Relaxed structures: Pna21 MgSiN2(100) on Fm-3m CaS(100)

3 cells of MgSiN2(100) on 6 of CaS(100), with [01-1] along [011]; the film is strained by +4.9% and −3.9% in the plane and −1.1% along its normal. The learned potential PET-MAD placed the film on the substrate, for up to three pairs of terminations. DFT then relaxed up to 6 Å on each side of the interface, with the rest of the substrate held and the rest of the film rigid, and the same atoms of each slab alone.

The interface (42 Ca, 42 Mg, 84 N, 42 S and 42 Si atoms), relaxed in r2SCAN+rVV10:
252
Lattice="8.0386 0 0 0 12.0579 0 0 0 50.4" pbc="T T F"
S 2.013 2.008 7.069
S 6.032 2.008 7.069
Ca 0.003 4.017 7.15
Ca 4.023 4.017 7.15
S 2.013 6.027 7.069
S 6.032 6.027 7.069
Ca 0.003 8.036 7.15
Ca 4.023 8.036 7.15
S 2.013 10.046 7.069
S 6.032 10.046 7.069
Ca 0.003 12.055 7.15
Ca 4.023 12.055 7.15
S 0 -0.001 9.943
S 4.02 -0.001 9.943
Ca 2.012 2.009 9.909
Ca 6.031 2.009 9.909
S 0 4.019 9.943
S 4.02 4.019 9.943
Ca 2.012 6.028 9.909
Ca 6.031 6.028 9.909
S 0 8.038 9.943
S 4.02 8.038 9.943
Ca 2.012 10.047 9.909
Ca 6.031 10.047 9.909
Ca 0 0 12.766
Ca 4.019 0 12.766
S 2.01 2.01 12.766
S 6.029 2.01 12.766
Ca 0 4.019 12.766
Ca 4.019 4.019 12.766
S 2.01 6.029 12.766
S 6.029 6.029 12.766
Ca 0 8.039 12.766
Ca 4.019 8.039 12.766
S 2.01 10.048 12.766
S 6.029 10.048 12.766
S 0 0 15.608
S 4.019 0 15.608
Ca 2.01 2.01 15.608
Ca 6.029 2.01 15.608
S 0 4.019 15.608
S 4.019 4.019 15.608
Ca 2.01 6.029 15.608
Ca 6.029 6.029 15.608
S 0 8.039 15.608
S 4.019 8.039 15.608
Ca 2.01 10.048 15.608
Ca 6.029 10.048 15.608
Ca 0 0 18.45
Ca 4.019 0 18.45
S 2.01 2.01 18.45
S 6.029 2.01 18.45
Ca 0 4.019 18.45
Ca 4.019 4.019 18.45
S 2.01 6.029 18.45
S 6.029 6.029 18.45
Ca 0 8.039 18.45
Ca 4.019 8.039 18.45
S 2.01 10.048 18.45
S 6.029 10.048 18.45
S 4.006 4.017 21.247
S 0.027 8.069 21.244
S 4.064 0.028 21.29
Ca 1.986 1.986 21.309
Ca 6.061 2.028 21.25
S 0.007 4.023 21.277
Ca 1.992 6.033 21.263
Ca 6.028 6.038 21.295
S 3.988 8.017 21.326
Ca 5.98 10.017 21.299
Ca 2.081 10.079 21.316
S 8.019 12.027 21.301
Ca 3.96 4.03 23.933
Ca 0.003 8.101 23.929
S 2.008 1.944 24.106
S 6.057 2.126 24.103
S 1.93 6.029 24.145
S 6.033 6.023 24.07
S 6.015 9.919 24.124
Ca 8.009 11.976 24.088
Ca 4.167 0.1 24.185
S 2.12 10.199 24.204
Ca 0.001 4.042 24.265
Ca 3.951 7.919 24.442
N 4.872 0.285 26.626
Mg 5.999 2.108 26.573
N 7.87 4.468 26.637
Mg 0.957 6.264 26.579
N 2.341 8.35 26.733
Mg 3.294 10.268 26.652
N 7.54 11.024 26.931
N 4.882 6.991 26.966
N 2.267 2.927 27.219
Si 5.911 8.249 27.211
Si 0.523 0.205 27.284
Si 3.292 4.184 27.386
Mg 6.187 5.333 27.397
N 7.87 1.715 27.479
Mg 0.739 9.335 27.527
N 5.181 9.715 27.518
Si 5.896 11.311 27.505
Mg 3.37 1.234 27.572
Si 0.615 3.315 27.58
N 2.637 5.683 27.625
Si 3.306 7.304 27.636
N 4.867 3.684 27.739
N 7.441 7.745 27.721
N 2.035 11.719 27.787
N 0.7 3.686 29.322
N 3.435 7.729 29.348
N 6.085 11.747 29.253
Mg 7.367 1.362 29.497
Si 4.705 3.201 29.475
Mg 1.982 5.334 29.54
N 6.577 5.694 29.54
Si 7.358 7.239 29.451
Mg 4.696 9.377 29.505
Si 1.989 11.248 29.501
N 3.911 1.665 29.579
N 1.208 9.708 29.589
N 6.244 2.95 30.116
N 0.881 6.975 30.079
N 3.563 10.991 30.091
Si 4.697 0.231 30.18
Mg 2.049 2.333 30.208
Si 7.352 4.264 30.189
Mg 4.728 6.329 30.217
Si 2.01 8.273 30.193
Mg 7.385 10.365 30.219
N 3.747 4.422 30.346
N 1.06 0.426 30.357
N 6.428 8.459 30.351
N 5.085 0.429 31.892
N 7.765 4.449 31.892
N 2.406 8.468 31.892
Mg 6.048 2.329 32.023
Mg 0.689 6.348 32.023
Mg 3.368 10.367 32.023
Si 0.66 0.233 32.068
Si 3.34 4.252 32.068
Si 6.02 8.271 32.068
N 2.223 2.945 32.192
N 4.902 6.965 32.192
N 7.582 10.984 32.192
N 7.912 1.68 32.662
N 2.553 5.699 32.662
N 5.232 9.719 32.662
Mg 3.387 1.306 32.832
Si 0.644 3.241 32.795
Mg 6.067 5.325 32.832
Si 3.324 7.26 32.795
Mg 0.708 9.345 32.832
Si 6.003 11.28 32.795
N 4.741 3.714 32.98
N 7.421 7.733 32.98
N 2.062 11.753 32.98
N 0.723 3.714 34.485
N 3.402 7.733 34.485
N 6.082 11.753 34.485
Mg 7.407 1.305 34.631
Mg 2.048 5.324 34.631
Mg 4.728 9.343 34.631
Si 4.665 3.241 34.67
Si 7.344 7.26 34.67
Si 1.985 11.279 34.67
N 3.893 1.679 34.801
N 6.572 5.699 34.801
N 1.213 9.718 34.801
N 6.243 2.945 35.272
N 0.884 6.964 35.272
N 3.564 10.984 35.272
Si 4.68 0.233 35.396
Mg 2.029 2.33 35.441
Si 7.36 4.252 35.396
Mg 4.708 6.349 35.441
Si 2.001 8.271 35.396
Mg 7.388 10.368 35.441
N 1.067 0.428 35.573
N 3.746 4.448 35.573
N 6.426 8.467 35.573
N 5.085 0.429 37.095
N 7.765 4.449 37.095
N 2.406 8.468 37.095
Mg 6.048 2.329 37.227
Mg 0.689 6.348 37.227
Mg 3.368 10.367 37.227
Si 0.66 0.233 37.272
Si 3.34 4.252 37.272
Si 6.02 8.271 37.272
N 2.223 2.945 37.396
N 4.902 6.965 37.396
N 7.582 10.984 37.396
N 7.912 1.68 37.866
N 2.553 5.699 37.866
N 5.232 9.719 37.866
Mg 3.387 1.306 38.036
Si 0.644 3.241 37.999
Mg 6.067 5.325 38.036
Si 3.324 7.26 37.999
Mg 0.708 9.345 38.036
Si 6.003 11.28 37.999
N 4.741 3.714 38.184
N 7.421 7.733 38.184
N 2.062 11.753 38.184
N 0.715 3.715 39.702
N 3.394 7.734 39.702
N 6.074 11.754 39.702
Mg 7.401 1.315 39.854
Si 4.665 3.256 39.872
Mg 2.042 5.334 39.854
Si 7.345 7.275 39.872
Mg 4.721 9.353 39.854
Si 1.986 11.295 39.872
N 3.91 1.681 39.988
N 6.59 5.701 39.988
N 1.231 9.72 39.988
N 6.239 2.947 40.475
N 0.88 6.967 40.475
N 3.559 10.986 40.475
Si 4.653 0.239 40.578
Mg 2.065 2.306 40.567
Si 7.332 4.258 40.578
Mg 4.745 6.325 40.567
Si 1.973 8.278 40.578
Mg 7.424 10.344 40.567
N 1.038 0.424 40.737
N 3.717 4.444 40.737
N 6.397 8.463 40.737
N 5.071 0.453 42.325
N 7.751 4.472 42.325
N 2.392 8.491 42.325
Si 0.745 0.219 42.504
Mg 5.995 2.369 42.501
Si 3.425 4.239 42.504
Mg 0.636 6.388 42.501
Si 6.104 8.258 42.504
Mg 3.316 10.407 42.501
N 2.248 2.944 42.577
N 4.928 6.964 42.577
N 7.607 10.983 42.577
Si 0.622 3.114 42.796
Si 3.301 7.134 42.796
Si 5.981 11.153 42.796
N 7.88 1.677 42.949
N 2.521 5.696 42.949
N 5.2 9.715 42.949
Mg 3.324 1.313 43.307
Mg 6.003 5.332 43.307
Mg 0.644 9.352 43.307
N 4.773 3.715 43.355
N 7.453 7.734 43.355
N 2.094 11.754 43.355

The strained slab of Pna21 MgSiN2(100) alone (42 Mg, 84 N and 42 Si atoms), relaxed in r2SCAN+rVV10:
168
Lattice="8.0386 0 0 0 12.0579 0 0 0 30.24" pbc="T T F"
N 5.022 0.436 6.803
Mg 6.063 2.238 6.828
N 7.702 4.455 6.803
Mg 0.704 6.258 6.828
N 2.343 8.475 6.803
Mg 3.384 10.277 6.828
N 2.22 2.939 7.104
N 4.899 6.959 7.104
N 7.579 10.978 7.104
Si 0.546 0.186 7.346
Si 3.225 4.206 7.346
Si 5.905 8.225 7.346
Mg 3.409 1.291 7.621
N 7.913 1.697 7.575
Si 0.597 3.319 7.62
Mg 6.089 5.31 7.621
N 2.554 5.716 7.575
Si 3.276 7.339 7.62
Mg 0.73 9.33 7.621
N 5.233 9.735 7.575
Si 5.956 11.358 7.62
N 4.767 3.711 7.839
N 7.446 7.73 7.839
N 2.087 11.749 7.839
N 0.737 3.697 9.382
N 3.417 7.716 9.382
N 6.096 11.736 9.382
Mg 7.376 1.344 9.579
Si 4.679 3.22 9.565
Mg 2.017 5.363 9.579
Si 7.359 7.239 9.565
Mg 4.697 9.382 9.579
Si 2 11.258 9.565
N 3.897 1.68 9.672
N 6.577 5.699 9.672
N 1.218 9.719 9.672
N 6.247 2.957 10.163
N 0.888 6.976 10.163
N 3.568 10.996 10.163
Si 4.697 0.24 10.262
Mg 2.039 2.332 10.299
Si 7.377 4.259 10.262
Mg 4.718 6.351 10.299
Si 2.018 8.279 10.262
Mg 7.398 10.37 10.299
N 1.068 0.428 10.433
N 3.747 4.448 10.433
N 6.427 8.467 10.433
N 5.088 0.435 11.97
N 7.768 4.454 11.97
N 2.409 8.473 11.97
Si 0.664 0.238 12.146
Mg 6.051 2.334 12.101
Si 3.343 4.257 12.146
Mg 0.692 6.353 12.101
Si 6.023 8.276 12.146
Mg 3.371 10.373 12.101
N 2.226 2.95 12.27
N 4.905 6.97 12.27
N 7.585 10.989 12.27
N 7.915 1.685 12.741
N 2.556 5.705 12.741
N 5.235 9.724 12.741
Mg 3.39 1.311 12.91
Si 0.648 3.246 12.874
Mg 6.07 5.33 12.91
Si 3.327 7.266 12.874
Mg 0.711 9.35 12.91
Si 6.007 11.285 12.874
N 4.745 3.719 13.058
N 7.424 7.738 13.058
N 2.065 11.758 13.058
N 0.726 3.719 14.564
N 3.405 7.739 14.564
N 6.085 11.758 14.564
Mg 7.41 1.31 14.71
Si 4.668 3.246 14.749
Mg 2.051 5.329 14.71
Si 7.348 7.265 14.749
Mg 4.731 9.348 14.71
Si 1.988 11.285 14.749
N 3.896 1.685 14.88
N 6.576 5.704 14.88
N 1.217 9.723 14.88
N 6.247 2.95 15.351
N 0.887 6.97 15.351
N 3.567 10.989 15.351
Si 4.684 0.238 15.475
Mg 2.032 2.335 15.519
Si 7.363 4.257 15.475
Mg 4.712 6.354 15.519
Si 2.004 8.276 15.475
Mg 7.391 10.373 15.519
N 1.07 0.433 15.651
N 3.749 4.453 15.651
N 6.429 8.472 15.651
N 5.088 0.435 17.174
N 7.768 4.454 17.174
N 2.409 8.473 17.174
Mg 6.051 2.334 17.305
Mg 0.692 6.353 17.305
Mg 3.371 10.373 17.305
Si 0.664 0.238 17.35
Si 3.343 4.257 17.35
Si 6.023 8.276 17.35
N 2.226 2.95 17.474
N 4.905 6.97 17.474
N 7.585 10.989 17.474
N 7.915 1.685 17.945
N 2.556 5.705 17.945
N 5.235 9.724 17.945
Mg 3.39 1.311 18.114
Si 0.648 3.246 18.078
Mg 6.07 5.33 18.114
Si 3.327 7.266 18.078
Mg 0.711 9.35 18.114
Si 6.007 11.285 18.078
N 4.745 3.719 18.262
N 7.424 7.738 18.262
N 2.065 11.758 18.262
N 0.718 3.72 19.781
N 3.398 7.74 19.781
N 6.077 11.759 19.781
Mg 7.404 1.32 19.933
Mg 2.045 5.339 19.933
Mg 4.724 9.359 19.933
Si 4.669 3.261 19.95
Si 7.348 7.28 19.95
Si 1.989 11.3 19.95
N 3.913 1.687 20.066
N 6.593 5.706 20.066
N 1.234 9.725 20.066
Mg 2.068 2.311 20.646
N 6.242 2.953 20.553
Mg 4.748 6.33 20.646
N 0.883 6.972 20.553
Mg 7.428 10.35 20.646
N 3.563 10.991 20.553
Si 4.656 0.244 20.656
Si 7.335 4.263 20.656
Si 1.976 8.283 20.656
N 1.041 0.43 20.816
N 3.721 4.449 20.816
N 6.4 8.468 20.816
N 5.074 0.458 22.404
N 7.754 4.477 22.404
N 2.395 8.497 22.404
Si 0.748 0.225 22.582
Mg 5.999 2.374 22.579
Si 3.428 4.244 22.582
Mg 0.64 6.393 22.579
Si 6.107 8.263 22.582
Mg 3.319 10.412 22.579
N 2.252 2.95 22.655
N 4.931 6.969 22.655
N 7.61 10.988 22.655
Si 0.625 3.119 22.875
Si 3.304 7.139 22.875
Si 5.984 11.158 22.875
N 7.883 1.682 23.027
N 2.524 5.701 23.027
N 5.204 9.72 23.027
Mg 3.327 1.318 23.385
N 4.777 3.72 23.433
Mg 6.006 5.337 23.385
N 7.456 7.74 23.433
Mg 0.647 9.357 23.385
N 2.097 11.759 23.433
